Relaxed structures: P63/mmc TlInS2(0001) on Pm-3m SrTiO3(100)

6 cells of TlInS2(0001) on 5 of SrTiO3(100), with [2-1-10] along [010]; the film is strained by +1.6% and −2.3% in the plane and +0.3% along its normal. The learned potential PET-MAD placed the film on the substrate, for up to three pairs of terminations. DFT then relaxed up to 6 Å on each side of the interface, with the rest of the substrate held and the rest of the film rigid, and the same atoms of each slab alone.

The interface (18 In, 75 O, 36 S, 25 Sr, 25 Ti and 18 Tl atoms), relaxed in r2SCAN+rVV10:
197
Lattice="3.902 0 0 0 19.5099 0 0 0 56" pbc="T T F"
O 1.948 1.948 7.01
O 1.948 5.85 7.01
O 1.948 9.752 7.01
O 1.948 13.654 7.01
O 1.948 17.556 7.01
Sr 0.004 0.002 7.218
Sr 0.004 3.904 7.218
Sr 0.004 7.806 7.218
Sr 0.004 11.708 7.218
Sr 0.004 15.61 7.218
Ti 1.952 1.952 8.91
Ti 1.952 5.854 8.91
Ti 1.952 9.756 8.91
Ti 1.952 13.658 8.91
Ti 1.952 17.56 8.91
O 3.901 1.949 8.956
O 1.95 3.9 8.955
O 3.901 5.851 8.956
O 1.95 7.802 8.955
O 3.901 9.753 8.956
O 1.95 11.704 8.955
O 3.901 13.655 8.956
O 1.95 15.606 8.955
O 3.901 17.557 8.956
O 1.95 19.508 8.955
O 1.95 1.949 10.921
O 1.95 5.851 10.921
O 1.95 9.753 10.921
O 1.95 13.655 10.921
O 1.95 17.557 10.921
Sr 0.002 0.001 10.963
Sr 0.002 3.903 10.963
Sr 0.002 7.805 10.963
Sr 0.002 11.707 10.963
Sr 0.002 15.609 10.963
O 1.951 0 12.856
O 0 1.951 12.856
Ti 1.951 1.951 12.856
O 1.951 3.902 12.856
O 0 5.853 12.856
Ti 1.951 5.853 12.856
O 1.951 7.804 12.856
O 0 9.755 12.856
Ti 1.951 9.755 12.856
O 1.951 11.706 12.856
O 0 13.657 12.856
Ti 1.951 13.657 12.856
O 1.951 15.608 12.856
O 0 17.559 12.856
Ti 1.951 17.559 12.856
Sr 0 0 14.807
O 1.951 1.951 14.807
Sr 0 3.902 14.807
O 1.951 5.853 14.807
Sr 0 7.804 14.807
O 1.951 9.755 14.807
Sr 0 11.706 14.807
O 1.951 13.657 14.807
Sr 0 15.608 14.807
O 1.951 17.559 14.807
O 1.951 0 16.758
O 0 1.951 16.758
Ti 1.951 1.951 16.758
O 1.951 3.902 16.758
O 0 5.853 16.758
Ti 1.951 5.853 16.758
O 1.951 7.804 16.758
O 0 9.755 16.758
Ti 1.951 9.755 16.758
O 1.951 11.706 16.758
O 0 13.657 16.758
Ti 1.951 13.657 16.758
O 1.951 15.608 16.758
O 0 17.559 16.758
Ti 1.951 17.559 16.758
Sr 0 0 18.709
O 1.951 1.951 18.709
Sr 0 3.902 18.709
O 1.951 5.853 18.709
Sr 0 7.804 18.709
O 1.951 9.755 18.709
Sr 0 11.706 18.709
O 1.951 13.657 18.709
Sr 0 15.608 18.709
O 1.951 17.559 18.709
O 0.014 1.945 20.649
Ti 1.923 1.96 20.63
O 0.014 5.846 20.645
Ti 1.921 5.87 20.63
Ti 1.929 9.766 20.634
O 0.008 13.651 20.632
Ti 1.943 13.67 20.628
Ti 1.931 17.572 20.633
O 1.967 19.503 20.649
O 1.967 3.895 20.663
O 1.966 7.8 20.65
O 0.011 9.746 20.658
O 1.962 11.694 20.654
O 1.963 15.608 20.654
O 0.012 17.557 20.656
O 1.969 1.917 22.608
O 1.97 5.859 22.602
O 1.961 9.739 22.628
O 1.953 13.644 22.579
O 1.964 17.557 22.624
Sr 3.879 0.009 22.713
Sr 3.878 3.918 22.687
Sr 3.877 7.828 22.721
Sr 3.9 11.716 22.691
Sr 0.005 15.628 22.699
Ti 1.899 2.011 24.442
Ti 1.894 5.886 24.438
O 3.899 13.628 24.401
Ti 2.01 13.702 24.418
O 0.04 1.93 24.503
O 1.986 3.867 24.506
O 0.041 5.811 24.493
Ti 1.897 9.814 24.47
O 1.967 11.676 24.545
O 1.97 15.562 24.541
O 0.038 17.528 24.545
Ti 1.898 17.597 24.465
O 1.983 7.757 24.571
O 0.035 9.719 24.555
O 1.985 19.471 24.579
Tl 3.89 0.467 27.296
Tl 3.893 7.287 27.329
Tl 3.901 13.669 27.471
S 1.946 1.689 29.202
S 3.897 4.981 29.235
S 1.946 8.249 29.289
S 3.898 11.451 29.323
S 1.946 14.713 29.326
S 3.898 17.91 29.314
In 3.897 2.81 30.667
In 1.946 6.005 30.664
In 1.947 12.509 30.731
In 1.947 19.043 30.691
In 3.897 9.296 30.782
In 3.898 15.817 30.817
S 3.898 0.638 32.138
S 1.946 3.844 32.134
S 3.898 7.11 32.166
S 1.947 10.362 32.221
S 3.897 13.626 32.204
S 1.947 16.882 32.224
Tl 1.946 1.661 34.439
Tl 3.897 4.913 34.439
Tl 1.946 8.165 34.439
Tl 3.897 11.416 34.439
Tl 1.946 14.668 34.439
Tl 3.897 17.92 34.439
S 3.899 0.601 36.719
S 1.948 3.853 36.719
S 3.899 7.104 36.719
S 1.948 10.356 36.719
S 3.899 13.608 36.719
S 1.948 16.859 36.719
In 3.898 2.767 38.166
In 1.947 6.018 38.166
In 3.898 9.27 38.166
In 1.947 12.521 38.166
In 3.898 15.773 38.166
In 1.947 19.025 38.166
S 1.945 1.68 39.615
S 3.896 4.931 39.615
S 1.945 8.183 39.615
S 3.896 11.435 39.615
S 1.945 14.686 39.615
S 3.896 17.938 39.615
Tl 3.897 0.619 41.897
Tl 1.946 3.871 41.897
Tl 3.897 7.123 41.897
Tl 1.946 10.374 41.897
Tl 3.897 13.626 41.897
Tl 1.946 16.878 41.897
S 1.943 1.656 44.181
S 3.896 4.938 44.168
S 1.943 8.159 44.181
S 3.896 11.441 44.168
S 1.943 14.662 44.181
S 3.896 17.944 44.168
In 3.898 2.78 45.635
In 1.946 5.989 45.606
In 3.898 9.283 45.635
In 1.946 12.492 45.606
In 3.898 15.786 45.635
In 1.946 18.995 45.606
S 1.946 3.836 47.049
S 1.946 10.339 47.049
S 1.946 16.843 47.049
S 3.896 0.605 47.083
S 3.896 7.109 47.083
S 3.896 13.612 47.083
Tl 1.95 1.675 49.033
Tl 1.95 8.178 49.033
Tl 1.95 14.682 49.033

The strained slab of P63/mmc TlInS2(0001) alone (18 In, 36 S and 18 Tl atoms), relaxed in r2SCAN+rVV10:
72
Lattice="3.902 0 0 0 19.5099 0 0 0 35.84" pbc="T T F"
Tl 3.9 0.625 7.111
Tl 3.9 7.128 7.106
Tl 3.899 13.63 7.109
S 1.949 1.708 8.991
S 3.899 4.972 9.03
S 1.949 8.209 8.988
S 3.899 11.473 9.03
S 1.948 14.712 8.99
S 3.899 17.976 9.031
In 1.948 6.031 10.446
In 1.948 12.534 10.446
In 1.948 19.038 10.446
In 3.9 2.818 10.486
In 3.9 9.319 10.485
In 3.9 15.822 10.485
S 3.9 0.643 11.906
S 1.949 3.867 11.92
S 3.9 7.145 11.907
S 1.949 10.369 11.919
S 3.9 13.648 11.906
S 1.949 16.873 11.918
Tl 1.95 1.681 14.188
Tl 3.901 4.933 14.188
Tl 1.95 8.184 14.188
Tl 3.901 11.436 14.188
Tl 1.95 14.688 14.188
Tl 3.901 17.939 14.188
S 0.001 0.621 16.468
S 1.952 3.872 16.468
S 0.001 7.124 16.468
S 1.952 10.376 16.468
S 0.001 13.627 16.468
S 1.952 16.879 16.468
In 3.901 2.786 17.916
In 1.95 6.038 17.916
In 3.901 9.29 17.916
In 1.95 12.541 17.916
In 3.901 15.793 17.916
In 1.95 19.045 17.916
S 1.948 1.699 19.365
S 3.899 4.951 19.365
S 1.948 8.203 19.365
S 3.899 11.454 19.365
S 1.948 14.706 19.365
S 3.899 17.958 19.365
Tl 3.9 0.639 21.646
Tl 1.949 3.891 21.646
Tl 3.9 7.143 21.646
Tl 1.949 10.394 21.646
Tl 3.9 13.646 21.646
Tl 1.949 16.897 21.646
S 1.946 1.676 23.93
S 3.899 4.957 23.917
S 1.946 8.179 23.93
S 3.899 11.461 23.917
S 1.946 14.682 23.93
S 3.899 17.964 23.917
In 3.901 2.8 25.384
In 1.95 6.009 25.355
In 3.901 9.303 25.384
In 1.95 12.512 25.355
In 3.901 15.806 25.384
In 1.95 19.015 25.355
S 3.899 0.625 26.833
S 1.949 3.856 26.799
S 3.899 7.128 26.833
S 1.949 10.359 26.799
S 3.899 13.632 26.833
S 1.949 16.862 26.799
Tl 1.953 1.695 28.783
Tl 1.953 8.198 28.783
Tl 1.953 14.701 28.783

The interface (18 In, 75 O, 36 S, 25 Sr, 25 Ti and 18 Tl atoms), relaxed in r2SCAN+rVV10:
197
Lattice="3.902 0 0 0 19.5099 0 0 0 56" pbc="T T F"
O 1.989 0.035 6.853
Ti 1.89 1.905 6.947
O 0.046 1.98 6.859
O 1.989 3.937 6.853
Ti 1.89 5.806 6.947
O 0.046 5.881 6.859
O 1.989 7.839 6.853
Ti 1.89 9.708 6.947
O 0.046 9.783 6.859
O 1.989 11.741 6.853
Ti 1.89 13.61 6.947
O 0.046 13.685 6.859
O 1.989 15.643 6.853
Ti 1.89 17.512 6.947
O 0.046 17.587 6.859
Sr 3.867 3.886 8.687
Sr 3.867 7.787 8.687
Sr 3.867 11.69 8.687
Sr 3.867 15.591 8.687
Sr 3.867 19.494 8.687
O 1.97 1.957 8.787
O 1.97 5.859 8.787
O 1.97 9.761 8.787
O 1.97 13.663 8.787
O 1.97 17.565 8.787
O 1.979 0 10.738
O 0.022 1.952 10.737
O 1.979 3.902 10.738
O 0.022 5.854 10.737
O 1.979 7.804 10.738
O 0.022 9.756 10.737
O 1.979 11.707 10.738
O 0.022 13.658 10.737
O 1.979 15.608 10.738
O 0.022 17.56 10.737
Ti 1.908 1.948 10.755
Ti 1.908 5.85 10.755
Ti 1.908 9.752 10.755
Ti 1.908 13.654 10.755
Ti 1.908 17.556 10.755
Sr 0 0 12.677
O 1.951 1.951 12.677
Sr 0 3.902 12.677
O 1.951 5.853 12.677
Sr 0 7.804 12.677
O 1.951 9.755 12.677
Sr 0 11.706 12.677
O 1.951 13.657 12.677
Sr 0 15.608 12.677
O 1.951 17.559 12.677
O 1.951 0 14.628
O 0 1.951 14.628
Ti 1.951 1.951 14.628
O 1.951 3.902 14.628
O 0 5.853 14.628
Ti 1.951 5.853 14.628
O 1.951 7.804 14.628
O 0 9.755 14.628
Ti 1.951 9.755 14.628
O 1.951 11.706 14.628
O 0 13.657 14.628
Ti 1.951 13.657 14.628
O 1.951 15.608 14.628
O 0 17.559 14.628
Ti 1.951 17.559 14.628
Sr 0 0 16.579
O 1.951 1.951 16.579
Sr 0 3.902 16.579
O 1.951 5.853 16.579
Sr 0 7.804 16.579
O 1.951 9.755 16.579
Sr 0 11.706 16.579
O 1.951 13.657 16.579
Sr 0 15.608 16.579
O 1.951 17.559 16.579
O 1.951 0 18.53
O 0 1.951 18.53
Ti 1.951 1.951 18.53
O 1.951 3.902 18.53
O 0 5.853 18.53
Ti 1.951 5.853 18.53
O 1.951 7.804 18.53
O 0 9.755 18.53
Ti 1.951 9.755 18.53
O 1.951 11.706 18.53
O 0 13.657 18.53
Ti 1.951 13.657 18.53
O 1.951 15.608 18.53
O 0 17.559 18.53
Ti 1.951 17.559 18.53
Sr 3.901 3.905 20.434
Sr 3.901 7.8 20.433
Sr 3.901 11.711 20.429
Sr 3.901 15.607 20.434
Sr 3.901 19.508 20.426
O 1.951 1.958 20.465
O 1.951 5.854 20.477
O 1.951 9.751 20.465
O 1.951 13.661 20.472
O 1.951 17.553 20.468
O 1.95 0.001 22.412
O 3.901 1.96 22.418
O 1.951 3.907 22.435
O 1.95 7.801 22.436
O 3.901 9.751 22.417
O 1.951 11.708 22.422
O 0 13.66 22.44
O 1.951 15.607 22.438
O 0 17.554 22.428
Ti 1.949 1.957 22.468
O 0 5.854 22.451
Ti 1.949 5.852 22.49
Ti 1.949 9.753 22.466
Ti 1.948 13.661 22.485
Ti 1.948 17.555 22.477
Sr 3.899 0.011 24.135
Sr 3.9 3.884 24.195
Sr 3.9 7.827 24.181
Sr 3.898 11.687 24.155
Sr 3.899 15.615 24.204
O 1.951 1.951 24.365
O 1.952 5.849 24.407
O 1.951 9.758 24.364
O 1.952 13.659 24.393
O 1.952 17.561 24.378
Tl 0.039 6.111 27.411
Tl 0.041 12.73 27.47
Tl 0.041 19.125 27.51
S 1.985 0.727 29.349
S 0.033 3.987 29.343
S 1.983 7.243 29.31
S 1.984 13.759 29.338
S 0.033 10.505 29.352
S 0.034 16.995 29.38
In 0.034 1.848 30.834
In 1.984 5.068 30.763
In 0.033 8.342 30.803
In 1.984 11.546 30.772
In 1.985 18.065 30.804
In 0.035 14.844 30.852
S 1.985 2.902 32.247
S 0.033 6.165 32.229
S 1.984 9.388 32.249
S 0.033 12.666 32.24
S 1.985 15.901 32.269
S 0.034 19.177 32.255
Tl 1.984 0.7 34.532
Tl 0.033 3.951 34.532
Tl 1.984 7.203 34.532
Tl 0.033 10.455 34.532
Tl 1.984 13.706 34.532
Tl 0.033 16.958 34.532
S 1.986 2.891 36.812
S 0.035 6.143 36.812
S 1.986 9.394 36.812
S 0.035 12.646 36.812
S 1.986 15.898 36.812
S 0.035 19.149 36.812
In 0.033 1.805 38.26
In 1.984 5.057 38.26
In 0.033 8.308 38.26
In 1.984 11.56 38.26
In 0.033 14.812 38.26
In 1.984 18.063 38.26
S 1.983 0.718 39.708
S 0.032 3.97 39.708
S 1.983 7.221 39.708
S 0.032 10.473 39.708
S 1.983 13.725 39.708
S 0.032 16.976 39.708
Tl 1.984 2.909 41.99
Tl 0.033 6.161 41.99
Tl 1.984 9.413 41.99
Tl 0.033 12.664 41.99
Tl 1.984 15.916 41.99
Tl 0.033 19.168 41.99
S 1.98 0.694 44.274
S 0.031 3.976 44.261
S 1.98 7.197 44.274
S 0.031 10.479 44.261
S 1.98 13.701 44.274
S 0.031 16.983 44.261
In 0.034 1.818 45.728
In 1.984 5.027 45.699
In 0.034 8.322 45.728
In 1.984 11.531 45.699
In 0.034 14.825 45.728
In 1.984 18.034 45.699
S 1.984 2.874 47.142
S 1.984 9.378 47.142
S 1.984 15.881 47.142
S 0.031 6.147 47.176
S 0.031 12.65 47.176
S 0.031 19.154 47.176
Tl 1.987 0.713 49.127
Tl 1.987 7.217 49.127
Tl 1.987 13.72 49.127
